Relaxed surfaces of NdNiAl2 (Cmcm)

Miller indices refer to the conventional cell with roughly a = 4.1 Å, b = 10.6 Å, c = 6.9 Å. A slab's termination, or an adsorbate's site, needn't be the most stable one. Unless it was free, the lattice is the bulk crystal's, which may come from another functional.

A (010) slab with N added as an adsorbate (Al16NNd8Ni8), relaxed in RPBE with the first 18 atoms held:
33
Lattice="4.1054 6.9966 0 -4.1054 6.9966 0 0 0 25.3053" pbc="T T F"
Nd 0 1.749 6.737
Nd 0 8.746 6.737
Al -2.053 3.92 7.833
Al 2.053 3.92 7.833
Al -2.053 6.575 7.833
Al 2.053 6.575 7.833
Ni 0 5.247 8.319
Ni 0 12.244 8.319
Ni -2.053 8.746 9
Ni 2.053 8.746 9
Al 0 0.387 9.612
Al 0 3.112 9.612
Al 0 7.383 9.612
Al 0 10.108 9.612
Nd -2.053 5.247 10.846
Nd 2.053 5.247 10.846
Nd -2.053 8.746 11.96
Nd 2.053 8.746 11.96
Al -0.004 3.932 13.236
Al 0.004 10.928 13.236
Al 0.007 6.629 13.255
Al -0.007 13.626 13.255
Ni 2.053 5.28 13.711
Ni -2.053 5.291 13.768
Ni -0.003 1.785 14.466
Ni 0.003 8.782 14.466
Al -2.053 10.106 14.921
Al 2.053 10.151 14.914
Al -2.053 7.438 14.962
Al 2.053 7.508 15.118
Nd 0.136 5.36 16.254
Nd -0.136 12.357 16.254
N 2.053 6.406 16.655
